Relaxed surfaces of Sr4Ca4Co5Fe3O24 (P1)

Miller indices refer to the conventional cell with roughly a = 7.7 Å, b = 7.7 Å, c = 7.8 Å, alpha = 90.0°, beta = 90.0°, gamma = 90.1°. A slab's termination, or an adsorbate's site, needn't be the most stable one. Unless it was free, the lattice is the bulk crystal's, which may come from another functional.

A (100) slab (16 Ca, 20 Co, 12 Fe, 96 O and 16 Sr atoms, net moment 99.3 μB), relaxed in r2SCAN with the first 60 atoms held:
160
Lattice="7.5042 0 0 -0.0515 15.192 0 0 0 30.6823" pbc="T T F"
O 5.526 1.732 13.237
O 5.501 9.328 13.237
Ca 7.466 0.004 13.276
Sr 0.089 3.803 13.3
Ca 3.924 3.787 13.317
O 2.156 5.413 13.342
O 5.425 5.809 13.295
Ca 3.787 7.563 13.277
Ca 7.44 7.6 13.276
Sr 0.063 11.399 13.3
Ca 3.898 11.383 13.317
O 2.13 13.009 13.342
O 5.399 13.405 13.295
Ca 3.762 15.159 13.277
O 2.049 2.089 13.4
O 2.023 9.685 13.4
O 0.019 5.884 14.937
O 2.06 7.525 14.926
O -0.007 13.48 14.937
O 2.035 15.121 14.926
O 7.465 1.728 15.041
O 7.439 9.324 15.041
O 5.791 3.855 15.057
O 5.765 11.451 15.057
Co 1.917 1.897 15.169
Co 5.666 1.882 15.171
O 3.877 2.017 15.248
Fe 1.901 5.682 15.167
Fe 5.652 5.683 15.172
Co 1.891 9.493 15.169
Co 5.641 9.478 15.171
O 3.851 9.613 15.248
Fe 1.875 13.278 15.167
Fe 5.627 13.279 15.172
O 3.788 5.521 15.34
O 5.497 7.507 15.271
O 3.762 13.117 15.34
O 5.471 15.103 15.271
O 1.688 3.844 15.412
O 1.663 11.44 15.412
O 1.838 1.746 16.965
O 1.737 5.869 17.016
O 1.812 9.341 16.965
O 1.711 13.465 17.016
O 5.812 2.033 17.134
Ca 0.013 3.784 17.096
Sr 3.797 3.768 17.097
O 5.871 5.533 17.075
Sr 3.721 7.561 17.065
Sr 7.449 7.59 17.068
O 5.786 9.629 17.134
Ca -0.013 11.38 17.096
Sr 3.771 11.364 17.097
O 5.845 13.129 17.075
Sr 3.695 15.157 17.065
Sr 7.423 15.186 17.068
O 1.773 3.891 18.781
O 1.748 11.487 18.781
O 5.553 7.563 18.872
O 5.527 15.159 18.872
O 5.498 6.362 8.513
O 5.472 13.958 8.513
O 5.847 5.336 9.445
O 5.821 12.932 9.445
O 1.791 1.862 9.477
O 1.765 9.458 9.477
Sr 3.636 0.001 9.645
O 5.745 2.018 9.616
Sr 3.687 3.775 9.621
O 1.77 5.718 9.558
Sr 3.611 7.597 9.645
O 5.719 9.614 9.616
Sr 3.662 11.371 9.621
O 1.745 13.314 9.558
Sr -0.006 7.541 9.654
Sr -0.032 15.137 9.654
Ca 0.082 3.698 9.868
Ca 0.057 11.294 9.868
O 3.798 5.574 11.231
O 3.772 13.17 11.231
O 1.791 3.824 11.319
O 5.532 7.492 11.264
O 1.766 11.42 11.319
O 5.506 15.088 11.264
Co 1.908 1.886 11.437
Co 5.639 1.863 11.401
O 3.702 1.965 11.36
Co 1.902 5.673 11.43
Co 1.883 9.482 11.437
Co 5.614 9.459 11.401
O 3.676 9.561 11.36
Co 1.876 13.269 11.43
O 5.74 3.84 11.519
Fe 5.632 5.671 11.455
O 5.714 11.436 11.519
Fe 5.606 13.267 11.455
O 0.102 1.775 11.555
O -0.009 5.806 11.6
O 2.003 7.509 11.632
O 0.076 9.371 11.555
O -0.035 13.402 11.6
O 1.977 15.105 11.632
Co 1.892 1.895 18.941
O 3.78 1.97 18.899
O 3.824 5.611 18.88
Co 1.866 9.491 18.941
O 3.754 9.566 18.899
O 3.798 13.207 18.88
Co 5.664 1.874 19.003
Co 1.883 5.715 18.969
Fe 5.65 5.723 18.984
Co 5.638 9.47 19.003
Co 1.857 13.311 18.969
Fe 5.624 13.319 18.984
O 0.043 1.808 19.127
O 0.018 9.404 19.127
O 5.701 3.845 19.244
O 7.462 5.818 19.247
O 1.945 7.547 19.159
O 5.675 11.441 19.244
O 7.436 13.414 19.247
O 1.919 15.143 19.159
Ca 3.757 3.761 20.661
Ca 3.732 11.357 20.661
Ca 3.664 0.114 20.839
O 5.546 1.527 20.849
O 2.103 2.094 20.834
Ca 3.639 7.71 20.839
O 5.52 9.123 20.849
O 2.077 9.69 20.834
Ca 0.005 0.043 20.859
Sr 0.132 3.786 20.893
Ca -0.021 7.639 20.859
Sr 0.106 11.382 20.893
O 2.126 5.495 20.964
O 5.438 6.145 21.011
O 2.1 13.091 20.964
O 5.412 13.741 21.011
O 5.49 3.839 22.39
O 5.464 11.435 22.39
O 1.87 0.088 22.629
Co 5.611 2.025 22.645
O 1.844 7.684 22.629
Co 5.586 9.621 22.645
O 7.343 1.816 22.733
Fe 5.578 5.564 22.663
O 7.317 9.412 22.733
Fe 5.552 13.16 22.663
Co 1.907 1.915 22.759
Fe 1.952 5.784 22.769
O 7.361 5.787 22.772
Co 1.881 9.511 22.759
Fe 1.926 13.38 22.769
O 7.335 13.383 22.772
O 3.952 1.705 22.931
O 3.926 9.301 22.931
O 1.913 3.631 23.023
O 1.888 11.227 23.023
O 3.921 5.902 23.155
O 3.896 13.498 23.155

A (1-11) slab (12 Ca, 15 Co, 9 Fe, 72 O and 12 Sr atoms, net moment 76.8 μB), relaxed in r2SCAN with the first 52 atoms held:
120
Lattice="10.6543 0 0 -5.3935 9.271 0 0 0 30.4989" pbc="T T F"
O 6.729 0.844 12.069
O 6.494 5.513 12.125
O 1.176 5.572 12.247
Co 0.023 0.084 13
Co 5.382 0.064 13.026
Fe -2.651 4.707 13.012
Fe 2.651 4.72 12.996
O -1.159 3.935 13.896
O 4.081 3.888 13.86
Ca 8.065 1.654 14.031
O -1.346 8.579 14.003
O 0.195 1.717 14.104
Sr 2.72 1.673 14.074
O 6.87 3.773 14.129
O 2.975 6.214 14.067
Ca 5.35 6.267 14.097
O 1.291 8.316 14.123
O -4.077 8.381 14.13
O 3.927 8.801 14.061
O -2.601 6.167 14.206
Ca -0.086 6.195 14.194
O 5.461 1.596 14.338
O 1.447 4.013 14.287
Fe 0.015 3.189 15.183
Co 5.369 3.176 15.206
Co -2.662 7.818 15.196
Co 2.641 7.814 15.177
O 9.187 2.357 16.022
O 5.309 4.783 16.033
Sr 0.099 0.13 16.229
O 2.715 0.198 16.181
O -0.164 4.677 16.245
Ca 5.356 0.115 16.296
O 7.743 0.184 16.263
O 3.896 2.529 16.261
Sr -2.681 4.694 16.311
Sr 2.688 4.738 16.311
O 1.318 6.886 16.295
O 3.973 7.246 16.253
O -1.272 7.258 16.258
O -3.945 7.058 16.438
O 1.214 2.456 16.493
O 6.55 2.515 16.616
Fe 2.723 1.65 17.381
Fe 8.026 1.663 17.365
Co 0.004 6.298 17.369
Co 5.362 6.278 17.395
O 9.455 0.831 18.229
O 4.216 0.878 18.265
O 4.028 5.521 18.371
O -1.354 5.744 18.43
Sr 2.701 7.887 18.443
O 1.777 3.744 8.118
O 1.052 8.633 8.109
O -1.269 2.895 8.449
Co 0.315 3.32 8.791
O 3.935 7.112 8.88
Fe 2.372 7.954 8.873
Sr 7.845 4.58 9.541
Ca 3.053 4.977 9.518
O 2.891 0.435 9.649
Ca 5.245 0.33 9.825
O 6.776 2.136 9.792
O 5.367 4.711 9.826
Ca 5.36 9.004 9.769
O 0.793 1.997 9.94
O -0.123 4.711 9.919
O 1.584 6.713 9.889
O -3.963 6.956 9.894
O 3.006 9.261 9.906
Co 2.464 1.615 10.794
Co 8.01 1.592 10.839
Fe 5.409 6.185 10.804
Co 0.027 6.216 10.864
O -0.151 7.911 11.451
O 2.416 3.225 11.654
O 8.052 3.345 11.703
O 3.819 5.501 11.659
O 4.056 1.154 11.794
O -1.505 5.678 11.828
O 5.101 7.779 11.758
O 9.387 1.167 11.897
Sr 5.414 3.203 11.908
O 1.367 0.657 11.997
Ca -0.008 3.239 11.954
Sr -2.712 7.81 11.951
Sr 2.614 7.755 12.013
Ca -2.672 7.813 18.257
Ca 0.032 3.148 18.41
O 8.355 3.118 18.426
Ca 5.288 3.295 18.422
O 1.637 0.665 18.538
O 6.647 5.242 18.501
O 1.227 5.148 18.586
O 5.554 7.776 18.726
O 0.267 7.852 18.654
O 6.89 0.904 18.793
O 2.753 3.079 18.784
Co 0.03 0.134 19.529
Fe 5.367 0.168 19.496
Co -2.704 4.664 19.607
Co 2.763 4.759 19.551
O 0.193 1.62 20.418
O -1.591 8.415 20.393
O 4.343 4.27 20.482
Ca 4.991 6.479 20.548
O 4.012 8.651 20.533
O 6.705 3.501 20.635
O -1.361 4.195 20.583
O 2.507 6.093 20.614
Sr 0.041 6.191 20.584
Sr 8.343 1.706 20.694
O -3.276 6.347 20.744
Sr 2.645 1.447 20.827
O 5.45 1.193 20.999
Co 5.202 2.992 21.421
Fe -2.529 7.578 21.629
O -3.616 8.669 22.149
O 4.009 2.724 22.526
O -1.43 6.98 22.638

A (010) slab (8 Ca, 10 Co, 6 Fe, 48 O and 8 Sr atoms, net moment 48.6 μB), relaxed in r2SCAN with the first 36 atoms held:
80
Lattice="7.596 0 0 -0.0018 7.5706 0 0 0 28.8281" pbc="T T F"
O 0.054 5.413 11.501
Co 1.899 1.91 11.668
Co 5.696 1.917 11.665
Fe 1.897 5.653 11.668
Co 5.682 5.656 11.664
O 5.833 7.452 11.745
O 3.69 1.697 11.805
O 1.709 7.503 11.832
O 3.734 5.898 11.886
O 5.78 2.007 13.489
Sr 3.77 3.785 13.484
O 1.689 5.423 13.548
Ca 3.79 0.01 13.564
O 1.765 2.114 13.593
Ca 7.568 3.761 13.624
O 5.844 5.526 13.62
Sr 7.579 7.553 13.619
O 2.034 7.559 15.204
O 5.535 0.047 15.275
O 3.712 5.54 15.288
Fe 1.883 1.896 15.422
Co 5.684 1.893 15.423
O 3.764 2.032 15.364
Fe 1.883 5.655 15.42
Co 5.684 5.654 15.419
O 0.005 1.784 15.517
O 5.834 3.72 15.557
O 1.756 3.778 15.645
O 0.058 5.754 15.569
Ca 3.773 3.799 17.153
O 5.544 5.729 17.208
Sr 3.794 0.008 17.284
O 1.955 1.727 17.258
Ca 7.593 3.758 17.277
O 2.038 5.822 17.285
Sr -0.001 7.547 17.347
O 3.931 5.647 7.714
O 1.914 7.508 7.749
O 5.718 0.16 7.834
O 3.706 1.949 7.889
Co 5.726 1.894 7.947
Fe 1.909 5.709 7.916
Co 5.698 5.652 7.912
O 7.505 5.655 7.93
O 0.122 1.927 7.984
Fe 1.924 1.911 7.981
O 5.733 3.655 7.957
O 1.908 3.851 8.003
Ca 3.826 3.824 9.563
Sr 3.825 0.013 9.728
Ca 0.049 3.782 9.652
Sr 0.006 7.55 9.734
O 1.965 1.757 9.795
O 5.517 5.708 9.792
O 2.033 5.8 9.773
O 5.642 1.87 9.891
O 2.182 3.826 11.402
O 0.104 2.121 11.586
O 5.495 3.88 11.577
O 5.627 1.814 17.355
O 0.035 2.111 19.039
O 2.053 3.797 18.959
O 5.475 3.824 18.981
O 7.592 5.473 18.997
Co 5.685 1.902 19.144
O 3.729 1.731 19.232
Co 1.875 1.899 19.18
Fe 1.881 5.639 19.191
Co 5.669 5.635 19.169
O 5.787 7.499 19.243
O 3.768 5.805 19.301
O 1.772 7.532 19.311
Ca 7.578 3.788 20.639
Ca 3.788 0.019 20.653
Sr 3.77 3.766 20.828
Sr 7.562 7.541 20.92
O 1.793 2 21.02
O 5.756 1.97 20.962
O 1.743 5.506 21.022
O 5.803 5.53 21.015

A (1-12) slab (16 Ca, 20 Co, 12 Fe, 96 O and 16 Sr atoms, net moment 98.7 μB), relaxed in r2SCAN with the first 61 atoms held:
160
Lattice="10.6543 0 0 -0.1134 13.0793 0 0 0 28.4072" pbc="T T F"
O 0.087 2.108 11.851
O 9.361 4.427 12.167
O 4.122 4.46 12.216
O 1.496 4.229 12.382
O 1.224 10.781 12.366
O 3.879 11.134 12.447
O 9.289 11.144 12.456
O 6.727 4.403 12.611
O 6.616 10.895 12.558
Sr 5.379 0.094 13.145
O 7.995 0.174 13.121
O 8.255 6.551 13.139
O 2.369 0.134 13.194
Ca 10.636 0.058 13.202
Co -0.006 3.307 13.197
Fe 5.295 3.327 13.18
Ca -0.024 6.591 13.185
Co 5.268 9.841 13.2
Co 10.564 9.868 13.182
O 2.68 6.46 13.254
Ca 5.194 6.49 13.252
O 3.813 2.262 13.693
O 6.571 8.514 13.894
O 1.203 8.572 13.922
O 3.934 8.801 13.868
O 9.176 2.345 13.976
O 9.207 8.991 13.997
O 6.494 2.198 14.17
O 1.176 2.213 14.306
O 10.589 4.545 14.514
Fe 8.003 1.142 14.737
Fe 2.651 1.16 14.727
Sr 2.599 4.369 14.746
O 5.116 4.374 14.678
Co 2.618 7.686 14.739
Co 7.922 7.688 14.719
Sr 2.607 11.007 14.725
Ca 7.951 11.003 14.678
Sr 7.969 4.41 14.761
O 0.082 11.039 14.768
O 5.348 10.846 14.948
O 4.081 0.086 15.264
O 9.496 0.119 15.313
O 6.598 6.44 15.463
O 9.253 6.794 15.544
O 6.756 12.968 15.479
O 4.009 6.803 15.553
O 1.447 0.062 15.708
O 1.335 6.554 15.655
O 2.975 2.21 16.236
Sr -0.015 8.833 16.241
O 2.602 8.912 16.218
Ca 10.568 2.149 16.349
Ca 5.35 2.25 16.282
Co -0.012 5.5 16.297
Co 5.284 5.527 16.279
Ca 5.242 8.796 16.299
O 7.629 8.873 16.291
Co 5.255 12.046 16.294
Fe -0.098 12.066 16.277
O 8.054 2.119 16.35
O 2.377 4.228 7.383
O 2.225 10.865 7.447
O 8.548 4.416 7.638
O 6.665 10.757 8.021
O 9.206 11.029 8.189
O 3.885 8.799 8.413
Sr 2.651 6.491 8.454
Sr 7.667 13.003 8.495
Sr 2.856 0.012 8.616
Ca 7.999 6.487 8.633
Fe 2.616 9.825 8.634
Co 2.691 3.224 8.686
Co 8.019 3.253 8.71
O 0.137 6.5 8.67
Fe 7.973 9.925 8.687
O 5.131 13.026 8.715
O 5.381 6.333 8.791
O 9.356 8.622 9.053
O 6.735 2.111 9.198
O 9.422 2.168 9.15
O 4.12 2.328 9.189
O 6.908 8.416 9.214
O 1.371 8.866 9.315
O 1.388 2.041 9.37
O 3.057 10.867 9.928
Co 5.332 1.135 10.028
Sr -0.001 4.401 10.028
O 2.642 4.515 10.022
Co 5.369 7.58 9.988
Fe 10.535 7.619 9.986
Co 0.005 1.115 10.133
O 7.619 4.473 10.091
Ca 5.426 10.975 10.084
Ca 5.307 4.406 10.257
O 7.853 10.679 10.303
Ca 10.365 10.821 10.275
O 9.324 0.003 10.626
O 9.09 6.535 10.647
O 1.161 12.743 10.594
O 3.762 6.743 10.772
O 6.487 12.963 10.838
O 3.871 0.362 10.917
O 1.134 6.577 11.061
O 6.449 6.51 11.248
O 5.19 8.895 11.215
O 10.409 8.756 11.487
Sr 7.998 2.225 11.647
O 5.49 2.325 11.588
Fe 2.627 5.519 11.637
Co 2.565 12.064 11.638
Ca 2.662 2.24 11.686
Fe 7.941 5.495 11.684
Sr 7.869 8.633 11.673
Sr 2.56 8.723 11.714
Co 7.897 12.039 11.67
O 9.061 11.006 16.754
O 1.223 4.111 16.949
O 9.296 4.467 16.992
O 6.544 4.175 17.065
O 3.926 4.624 17.07
O 3.792 11.093 17.122
O 1.041 10.911 17.281
O 6.428 10.925 17.454
O 5.32 0.208 17.614
Ca 2.61 6.573 17.682
O 10.524 0.03 17.806
Sr 7.988 0.055 17.83
Sr 8.037 6.637 17.768
Sr 2.69 0.15 17.869
Co 2.684 3.408 17.887
Fe 2.568 9.946 17.887
Fe 7.952 9.973 17.891
Co 7.998 3.382 17.953
O 5.486 6.626 17.962
O 0.012 6.458 18.327
O 9.293 8.74 18.313
O 1.574 8.502 18.505
O 9.443 2.381 18.646
O 4.167 8.865 18.561
O 1.445 2.227 18.703
O 4.089 2.444 18.655
O 6.813 2.231 18.895
Ca 0.107 4.288 19.027
O 2.492 4.645 19.141
O 6.732 8.803 19.091
Co 5.365 1.232 19.192
O 7.999 4.579 19.228
O 8.319 11.022 19.218
Co 0.05 1.218 19.281
Sr 5.346 4.477 19.346
Fe 5.358 7.792 19.259
Co 0.029 8.014 19.263
O 2.574 10.926 19.33
Ca 5.03 10.997 19.277
Ca 0.019 11.073 19.504
O 5.072 13.029 20.285
O 0.249 0.052 20.474
O 5.073 6.764 20.508
O 0.006 8.952 20.604

A (102) slab (16 Ca, 20 Co, 12 Fe, 96 O and 16 Sr atoms, net moment 103.7 μB), relaxed in r2SCAN with the first 73 atoms held:
160
Lattice="7.5042 0 0 -0.0105 16.9414 0 0 0 30.3548" pbc="T T F"
O 1.669 0.126 12.472
O 3.733 4.297 12.518
O 5.382 8.771 12.527
Co 1.802 4.271 12.599
Co 5.549 4.253 12.607
O 7.472 12.489 12.583
Fe 1.796 12.737 12.597
Co 5.546 12.73 12.605
O 3.631 12.922 12.593
O 5.761 16.756 12.64
O 7.371 4.211 12.729
O 1.945 8.472 12.698
O 5.412 2.4 13.306
O 2.017 10.999 13.329
Sr 7.497 6.828 13.43
Ca 7.437 15.278 13.45
Sr 3.721 6.843 13.455
Sr 3.653 15.284 13.465
O 1.934 2.706 13.552
O 5.286 11.134 13.704
O 7.423 9.498 13.999
O 5.677 13.724 14.11
O 3.583 0.78 14.2
Co 1.794 0.91 14.286
Co 5.544 0.904 14.272
O 1.89 5.228 14.263
Fe 1.79 9.379 14.284
Fe 5.542 9.384 14.282
O 1.731 13.46 14.339
O 7.499 1.095 14.365
O 5.465 4.978 14.489
O 3.655 9.3 14.504
O 5.705 7.646 14.945
O 1.638 16.029 15.031
Ca 7.499 3.446 15.114
Ca 3.647 3.461 15.148
Ca 3.519 11.886 15.146
Sr 7.354 11.895 15.124
O 5.612 16.309 15.213
O 1.572 7.745 15.272
O 5.374 2.004 15.921
O 1.651 10.301 15.866
O 3.715 14.471 15.912
O 7.464 5.722 15.977
Fe 1.788 5.97 15.992
Co 5.538 5.963 16
O 3.624 6.155 15.987
O 5.754 9.989 16.035
Co 1.784 14.445 15.994
Co 5.53 14.427 16.002
O 1.937 1.705 16.092
O 7.353 14.386 16.123
O 2.01 4.232 16.723
O 5.394 12.574 16.701
Sr 3.714 0.076 16.849
Sr 7.49 0.061 16.824
Ca 7.43 8.511 16.844
Sr 3.645 8.517 16.859
O 1.916 12.88 16.947
O 5.279 4.367 17.099
O 7.416 2.731 17.394
O 5.669 6.957 17.505
O 3.565 10.955 17.595
Fe 1.782 2.612 17.678
Fe 5.534 2.617 17.677
O 1.724 6.693 17.734
Co 1.776 11.084 17.68
Co 5.525 11.079 17.666
O 1.872 15.403 17.658
O 7.481 11.269 17.76
O 3.647 2.533 17.898
O 5.447 15.153 17.883
O 5.698 0.879 18.339
O 5.54 1.401 7.789
O 2.031 12.173 8.292
O 5.391 12.349 8.5
Ca 7.378 0.097 8.617
Ca 3.786 0.165 8.772
O 1.547 4.397 8.779
O 3.58 2.702 8.965
O 7.483 2.308 9.138
Co 5.54 2.447 9.132
O 5.512 15.581 9.148
O 1.824 15.357 9.191
Fe 1.756 2.776 9.296
O 5.657 6.688 9.374
Co 5.691 10.949 9.366
Co 1.711 10.964 9.363
O 7.461 11.147 9.697
O 1.93 0.89 9.837
O 5.335 9.357 9.907
Sr 3.712 13.643 9.897
Sr 7.462 13.63 9.859
Sr 3.648 5.103 10.011
O 2.071 9.407 10.006
Ca 7.36 5.224 10.229
O 5.285 0.988 10.404
O 5.65 3.656 10.454
O 7.408 16.281 10.713
O 3.526 7.49 10.819
Co 5.521 7.654 10.751
O 2.169 11.919 10.849
Fe 1.767 16.144 10.846
Co 1.819 7.748 10.933
O 0.084 7.861 10.862
Fe 5.56 16.108 10.921
O 3.65 16.057 11.009
O 1.816 3.235 11.073
O 5.36 11.725 11.107
O 1.628 5.874 11.539
O 5.714 14.386 11.489
Sr 7.365 1.732 11.76
Ca 3.654 10.214 11.849
Ca 7.343 10.173 11.805
O 1.566 14.481 11.767
Ca 3.518 1.705 11.869
O 5.675 6.097 11.868
O 1.618 9.282 18.363
Ca 3.657 13.595 18.365
Sr 7.386 5.147 18.518
Ca 3.463 5.151 18.508
Ca 7.454 13.6 18.497
O 1.575 0.955 18.671
O 5.619 9.504 18.745
O 5.402 12.197 19.202
O 1.645 3.497 19.263
Co 5.516 7.641 19.26
O 3.77 7.766 19.322
O 7.455 15.87 19.373
Fe 1.777 16.144 19.351
Co 5.543 16.155 19.424
O 3.625 16.301 19.412
O 5.732 3.123 19.524
O 7.233 7.648 19.528
Co 1.76 7.675 19.551
O 1.88 11.762 19.671
O 5.32 5.926 19.936
O 2.001 14.36 19.93
Ca 7.5 1.722 20.211
Sr 3.68 10.21 20.237
Sr 7.481 10.224 20.202
Sr 3.583 1.733 20.311
O 1.856 5.875 20.35
O 5.385 14.446 20.7
Co 5.506 4.442 20.846
O 1.814 8.644 20.949
O 5.68 0.159 20.95
Fe 5.493 12.607 20.993
O 7.417 12.836 21.018
Co 1.737 4.281 21.081
Fe 1.801 12.906 21.115
O 1.731 16.784 21.064
O 3.79 4.106 21.18
O 7.215 4.398 21.249
O 3.648 12.658 21.373
O 5.61 11.016 21.609
Ca 3.46 15.186 21.557
O 1.611 2.742 21.766
Sr 7.395 15.295 21.8
O 1.769 13.939 22.525
